Relaxed surfaces of B3C11Na4H8 (C2)

Miller indices refer to the conventional cell with roughly a = 7.5 Å, b = 4.3 Å, c = 15.5 Å, beta = 90.3°. A slab's termination, or an adsorbate's site, needn't be the most stable one. Unless it was free, the lattice is the bulk crystal's, which may come from another functional.

A (001) slab (3 B, 11 C, 8 H and 4 Na atoms), relaxed in r2SCAN+rVV10 with the first 11 atoms held:
26
Lattice="4.3527 0 0 -2.1763 3.7723 0 0 0 27.7429" pbc="T T F"
C 1.413 0 12.725
B 2.916 0 12.725
C -0.689 1.302 12.715
C 0.737 1.256 12.725
C -1.439 2.516 12.726
C 1.487 2.47 12.736
Na -0.017 2.447 14.953
H 0.977 0.506 16.086
H 3.35 0.494 16.114
H 2.172 2.558 16.097
B 2.173 3.701 16.53
Na 0 2.587 7.224
H 0.025 0.073 7.712
B -0.007 0.072 8.934
H -0.015 1.224 9.34
H 1.159 3.273 9.312
H -1.2 3.264 9.365
Na 2.155 1.326 10.473
H 2.191 3.699 17.753
Na 2.18 1.185 18.05
C 0.742 1.182 20.362
C 3.644 1.182 20.361
C 1.467 2.44 20.362
C 2.918 2.44 20.361
C -0.709 3.697 20.361
C 0.742 3.697 20.361

A (100) slab (9 B, 33 C, 24 H and 12 Na atoms), relaxed in r2SCAN+rVV10:
78
Lattice="4.3527 0 0 0 15.2155 0 0 0 24.9725" pbc="T T F"
Na 4.35 5.197 7.2
C 1.515 14.711 7.211
Na 4.249 12.786 7.283
H 2.167 11.451 7.48
H 2.205 3.836 7.556
C 1.517 7.144 7.621
C 2.822 7.145 7.621
C 2.648 14.916 7.712
B 0.775 14.981 8.629
B 2.152 11.34 8.697
C 3.617 15.035 8.686
B 2.202 3.74 8.773
C 0.707 7.39 8.784
C 3.632 7.391 8.784
H 2.179 10.153 8.985
H 2.206 2.56 9.088
H 1.203 4.29 9.228
H 3.19 4.302 9.238
H 1.145 11.866 9.152
H 3.114 11.916 9.191
Na 4.343 9.863 9.7
Na 0.023 2.229 9.851
C 1.449 7.526 10.014
C 2.891 7.526 10.014
C 1.511 15.111 9.973
C 2.947 15.112 9.972
Na 2.175 5.187 11.152
Na 2.158 12.879 11.188
C 0.767 15.171 11.212
C 3.695 15.165 11.178
C 0.709 7.59 11.254
C 3.63 7.591 11.254
H 4.348 11.761 11.326
H 0.975 3.294 11.92
H 3.356 3.311 11.927
H 0.006 5 12.371
C 1.441 0 12.486
B 2.943 0 12.486
B 4.347 3.781 12.467
C 1.452 7.608 12.486
C 2.887 7.608 12.486
B 4.347 11.434 12.505
H 0.006 10.215 12.601
H 3.356 11.905 13.045
H 0.975 11.921 13.052
H 4.348 3.455 13.647
C 0.709 7.625 13.719
C 3.63 7.625 13.719
C 0.767 0.044 13.761
C 3.695 0.05 13.794
Na 2.158 2.336 13.784
Na 2.175 10.029 13.821
C 1.511 0.104 14.999
C 2.947 0.104 15.001
C 1.449 7.69 14.959
C 2.891 7.689 14.959
Na 0.023 12.987 15.122
Na 4.343 5.352 15.272
H 1.203 10.925 15.745
H 3.19 10.913 15.735
H 1.145 3.35 15.821
H 3.114 3.299 15.782
H 2.206 12.655 15.884
H 2.179 5.062 15.987
C 0.707 7.825 16.189
C 3.632 7.825 16.189
B 2.202 11.476 16.199
B 0.775 0.235 16.344
C 3.617 0.181 16.286
B 2.152 3.875 16.275
C 2.648 0.299 17.261
C 1.517 8.071 17.351
C 2.822 8.071 17.351
H 2.205 11.38 17.417
H 2.167 3.765 17.492
Na 4.249 2.43 17.689
C 1.515 0.504 17.761
Na 4.35 10.019 17.773

A (001) slab (6 B, 22 C, 16 H and 8 Na atoms), relaxed in r2SCAN+rVV10 with the first 26 atoms held:
52
Lattice="4.3551 0 0 -0.0048 7.5405 0 0 0 30.0348" pbc="T T F"
B 0.718 1.244 12.725
C 3.572 1.247 12.736
C 1.469 2.546 12.725
C 2.895 2.504 12.725
C 3.647 3.716 12.715
C 0.718 3.759 12.726
C 1.392 5.018 12.736
B 2.893 5.015 12.725
C 0.715 6.274 12.725
C 3.644 6.316 12.725
C 1.467 7.487 12.715
C 2.893 7.53 12.726
Na 4.303 2.562 14.953
Na 2.123 6.332 14.953
H 0.929 0.621 16.114
H 3.306 0.611 16.097
H 2.126 2.671 16.086
H 1.126 4.381 16.097
H 3.104 4.392 16.114
H 4.301 6.441 16.086
B 4.295 0.039 16.53
B 2.115 3.809 16.53
H 4.284 0.025 17.754
H 2.104 3.795 17.754
Na 2.116 1.295 18.04
Na 4.291 5.065 18.04
H 0.103 0.256 7.748
H 2.261 3.104 7.791
Na 0.088 2.455 7.878
H 2.379 4.834 8.777
B 2.28 3.636 8.914
B 0.087 0.041 8.959
H 1.067 6.927 9.246
H 3.412 6.987 9.231
H 1.27 3.339 9.528
H 0.113 1.084 9.604
H 3.208 3.188 9.567
Na 0.042 5.164 10.436
Na 2.261 1.125 10.485
C 1.384 0.041 20.349
C 2.835 0.04 20.349
C 1.381 5.059 20.349
C 2.831 5.059 20.349
C 0.655 1.297 20.353
C 3.562 1.297 20.354
C 1.382 2.55 20.353
C 2.834 2.55 20.353
C 0.654 3.802 20.353
C 3.56 3.802 20.353
C 0.651 6.32 20.351
C 3.56 6.32 20.35
Na 2.105 6.319 22.733

A (112) slab (12 B, 44 C, 32 H and 16 Na atoms), relaxed in r2SCAN+rVV10 with the first 46 atoms held:
104
Lattice="4.3551 0 0 -0.1286 17.0127 0 0 0 28.35" pbc="T T F"
H 1.126 4.976 11.744
H 3.104 4.996 11.742
C 1.469 1.139 11.876
C 2.895 1.12 11.914
C 0.658 9.631 11.906
C 3.563 9.631 11.905
H -0.072 12.493 11.947
Na 4.291 7.02 12.001
Na 2.115 15.574 12.049
B 2.115 5.107 12.449
B -0.065 13.595 12.48
Na 4.303 3.139 12.859
Na 2.113 11.682 12.928
B 0.718 0.557 13.04
C 3.572 0.568 13.042
H 2.104 6.195 13.009
C 1.387 9.068 13.03
C 2.837 9.067 13.031
H 0.925 13.727 13.183
H 3.3 13.741 13.18
H 2.126 4.201 13.268
C 0.661 8.505 14.155
C 3.564 8.506 14.154
C 1.343 16.979 14.196
C 2.77 17.008 14.163
H 2.124 12.794 15.011
H 0.929 3.309 15.114
H 3.306 3.289 15.116
C 3.52 16.465 15.248
C 1.388 7.944 15.277
C 2.838 7.944 15.278
H 2.108 10.806 15.319
C 0.591 16.446 15.285
Na 2.116 5.333 15.373
Na -0.06 13.887 15.421
B 4.295 3.42 15.821
B 2.115 11.908 15.852
Na 2.128 1.452 16.23
Na -0.062 9.995 16.3
H 4.284 4.508 16.381
C 0.662 7.381 16.403
C 3.567 7.381 16.402
C 1.268 15.893 16.414
B 2.769 15.883 16.412
H 3.105 12.04 16.555
H 1.124 12.055 16.551
C 0.577 11.707 7.494
C 3.644 11.708 7.494
H 2.115 16.199 8.203
H 0.915 6.758 8.272
H 3.32 6.778 8.32
C 3.646 3.014 8.378
Na 2.12 8.702 8.539
Na 0.06 0.192 8.645
C 1.397 11.245 8.563
C 2.825 11.245 8.563
H 2.1 14.267 8.671
C 0.454 2.779 8.797
B -0.042 6.858 9.025
Na 2.123 4.906 9.123
B 2.108 15.396 9.129
Na -0.072 13.518 9.227
B 2.899 2.322 9.623
H -0.016 7.922 9.628
C 1.398 2.302 9.666
C 0.65 10.728 9.694
C 3.572 10.728 9.693
H -0.034 5.927 9.818
H 1.126 15.582 9.835
H 3.095 15.566 9.833
C 0.719 1.691 10.803
C 3.644 1.681 10.798
C 1.389 10.179 10.806
C 2.832 10.178 10.805
H -0.056 14.463 11.62
H 4.306 2.538 16.666
C 1.393 6.832 17.511
C 2.836 6.828 17.509
C 0.595 15.304 17.557
C 3.526 15.283 17.577
H 4.153 9.092 18.524
H 4.26 11.093 18.462
C 0.659 6.254 18.603
C 3.572 6.25 18.601
C 1.34 14.753 18.666
C 2.772 14.762 18.671
H 1.208 1.696 18.786
H 3.176 1.75 18.868
Na 2.107 12.025 19.038
B 4.27 10.107 19.193
B 2.166 1.613 19.547
C 1.45 5.62 19.612
C 2.781 5.617 19.611
Na 4.224 16.861 19.615
Na 2.164 8.178 19.839
H 0.961 10.099 19.818
C 3.452 14.256 19.842
B 0.594 14.185 19.891
Na 4.299 3.638 20.038
H 3.367 10.206 20.007
H 2.174 0.519 20.103
H 2.106 2.488 20.397
C 2.524 13.84 20.772
C 1.358 13.562 21.121

A (205) slab (15 B, 55 C, 40 H and 20 Na atoms), relaxed in r2SCAN+rVV10 with the first 50 atoms held:
130
Lattice="4.3527 0 0 -2.1763 24.3446 0 0 0 27.2942" pbc="T T F"
Na -0.003 16.059 11.465
C 1.452 12.664 11.683
C 2.904 12.664 11.683
H 2.172 6 11.773
B -0.003 18.966 11.857
H -1.003 19.668 11.887
H 0.977 19.695 11.872
C 0.737 0.981 12.074
C 3.664 1.023 12.095
H 0.014 9.09 12.125
Na -0.017 21.918 12.201
C -0.725 13.645 12.468
C 0.728 13.645 12.468
Na -0.017 5.372 12.736
C 1.487 1.922 12.842
H 0.014 18.199 12.811
C 2.914 1.964 12.862
H 0.977 7.595 13.064
H 3.35 7.622 13.05
B -0.003 8.323 13.079
H 2.172 21.289 13.163
C 1.452 14.626 13.254
C 2.904 14.626 13.254
Na -0.003 11.231 13.472
B 0.74 2.945 13.647
C 3.59 2.945 13.647
Na 2.174 19.004 13.822
C -0.724 15.609 14.04
C 0.727 15.609 14.04
H -0.004 8.945 14.131
B 2.173 21.911 14.215
H -1.199 22.64 14.23
H 1.174 22.612 14.244
C 2.914 3.926 14.432
C 1.487 3.968 14.453
H 2.191 12.035 14.483
Na -0.017 0.518 14.558
C -1.448 16.59 14.826
C 1.451 16.59 14.826
Na 2.159 8.317 15.093
C 0.737 4.909 15.22
C 3.664 4.867 15.199
H 2.191 21.144 15.169
H 3.153 10.54 15.422
H 1.174 10.567 15.408
B 2.173 11.268 15.437
H -0.004 24.234 15.521
C -0.724 17.57 15.611
C 0.727 17.57 15.612
Na 2.174 14.176 15.829
H 0.736 1.708 6.934
B 1.287 1.882 8.005
H 2.043 2.833 7.952
C -0.7 20.086 8.102
Na 1.817 24.321 8.124
H 1.904 0.863 8.335
C 0.429 20.603 8.291
Na 0.008 6.741 8.429
H 2.432 15.292 8.513
C 2.852 8.73 8.749
C 1.505 8.729 8.751
H 0.432 2.064 8.881
B -1.441 21.318 8.864
C 1.402 21.397 8.863
Na 2.148 13.263 9.224
C -0.725 9.782 9.334
C 0.729 9.782 9.334
Na 1.929 18.743 9.34
H 1.062 16.448 9.357
B 2.149 15.923 9.525
H -1.333 16.76 9.672
C -0.703 22.393 9.678
C 0.734 22.392 9.68
H 2.229 6.066 9.77
C 1.452 10.774 10.071
C 2.904 10.774 10.071
Na 2.208 2.521 10.311
H 2.117 15.206 10.521
C -1.443 23.343 10.472
C 1.484 23.314 10.463
H 1.164 4.657 10.701
B 2.182 5.327 10.742
H 3.17 4.608 10.757
H -0.011 18.337 10.811
C -0.718 11.738 10.867
C 0.721 11.738 10.867
Na 2.175 8.145 11.116
C -0.769 24.327 11.279
B 0.735 24.341 11.28
C 1.412 5.903 16.025
B 2.917 5.892 16.017
Na -0.004 22.112 16.237
C -1.457 18.496 16.438
C 1.459 18.495 16.439
B 2.177 0.574 16.537
H 3.145 1.315 16.495
H 2.166 11.895 16.484
H 1.153 1.238 16.559
C 0.742 6.89 16.824
C 3.666 6.922 16.834
H -0.054 15.007 16.775
Na 2.151 3.42 17.005
C -0.72 19.45 17.223
C 0.722 19.45 17.223
H 0.059 24.204 17.521
C 1.485 7.835 17.633
C 2.921 7.835 17.629
H 0.871 13.478 17.65
H -0.02 2.927 17.834
B -0.024 14.293 17.773
Na -0.215 11.481 17.922
H -1.102 13.742 17.92
C -1.451 20.432 17.985
C 1.454 20.432 17.984
Na -0.023 16.96 18.056
C -0.76 8.823 18.461
B 0.748 8.911 18.451
C -0.717 21.451 18.679
C 0.72 21.451 18.679
Na 0.012 0.55 18.784
H 0.217 14.933 18.791
B -0.001 3.455 18.94
H 1.003 4.154 19.02
C 2.622 9.622 19.029
H 3.336 4.129 19.067
Na -0.01 6.165 19.155
C 1.492 10.137 19.212
C -1.521 22.49 19.235
C 1.524 22.489 19.236
H 0.033 2.627 19.834

A (20-3) slab (12 B, 44 C, 32 H and 16 Na atoms), relaxed in r2SCAN+rVV10 with the first 41 atoms held:
104
Lattice="4.3527 0 0 2.1763 18.8772 0 0 0 27.4851" pbc="T T F"
C 1.452 4.6 11.465
C 2.904 4.6 11.465
Na 2.159 11.167 11.611
B 4.349 9.154 11.688
Na 2.174 7.192 11.808
C 5.84 13.649 12.014
C 2.914 13.668 11.971
H 3.35 9.154 12.391
H 5.33 9.17 12.417
C 0.728 3.856 12.478
C 3.627 3.856 12.478
H 3.153 17.42 12.539
H 5.526 17.436 12.566
C 3.664 12.941 12.943
C 5.09 12.922 12.985
Na 2.174 0.52 13.148
Na 4.336 15.423 13.345
B 2.173 17.436 13.268
C 1.452 3.112 13.491
C 2.904 3.112 13.491
H 2.172 16.411 13.932
H 2.191 5.936 14.003
C 1.413 12.178 13.998
B 2.916 12.178 13.998
H 2.191 18.421 13.994
H 2.172 7.946 14.064
C 0.727 2.367 14.506
C 3.628 2.367 14.506
B 2.173 6.921 14.729
Na 4.336 8.934 14.652
Na 4.35 4.959 14.848
C 5.09 11.435 15.011
C 3.664 11.416 15.054
H 1.174 6.921 15.431
C 1.451 1.623 15.519
C 2.905 1.623 15.519
H 3.153 6.937 15.458
H 3.35 15.203 15.606
H 5.33 15.187 15.58
C 1.487 10.708 15.983
C 2.914 10.689 16.026
H 2.205 10.903 7.304
Na 4.364 9.821 7.587
C 1.525 7.752 7.782
C 2.833 7.753 7.782
C 5.738 16.673 7.799
H 2.204 12.815 7.859
B 2.754 16.471 7.94
B 2.201 11.659 8.264
Na 4.385 13.449 8.435
C 3.634 6.884 8.565
C 5.076 6.884 8.565
C 3.679 15.881 8.914
C 5.119 15.933 8.853
H 3.18 11.457 8.973
H 5.565 11.456 8.96
H 1.154 0.862 9.54
H 3.094 0.885 9.535
C 1.454 6.053 9.467
C 2.903 6.053 9.467
C 2.907 15.177 9.924
C 5.838 15.206 9.88
Na 4.316 2.654 10.053
Na 2.095 17.759 10.117
B 2.127 0.859 10.271
C 0.722 5.297 10.452
C 3.635 5.298 10.453
H 4.35 10.122 10.947
B 5.094 14.427 10.945
H 4.313 18.693 10.908
H 2.117 1.817 11.039
H 4.366 8.129 11.021
C 3.587 14.425 10.952
Na 2.177 17.118 16.126
B 4.35 15.393 16.27
C 0.723 0.907 16.531
C 3.632 0.906 16.532
Na 2.114 13.262 16.465
H 4.364 16.556 16.631
H 4.375 3.73 17.043
C 3.588 9.954 17.08
B 5.087 9.964 17.059
H 4.354 14.648 17.23
H 4.374 5.724 17.259
C 1.455 0.168 17.534
C 2.899 0.167 17.534
Na 2.184 2.772 17.927
B 4.367 4.656 17.851
C 2.898 9.253 18.131
C 1.505 9.241 18.16
Na 2.198 6.682 18.297
H 3.155 12.891 18.428
C 2.844 18.215 18.407
C 5.862 18.213 18.407
H 0.984 4.589 18.591
H 3.382 4.59 18.57
H 5.556 13.193 18.687
C 3.71 8.567 19.115
C 4.985 8.618 19.055
Na 4.334 16.239 19.106
B 2.291 13.169 19.248
Na 4.415 11.264 19.381
H 2.525 14.278 19.722
H 2.279 12.323 20.141
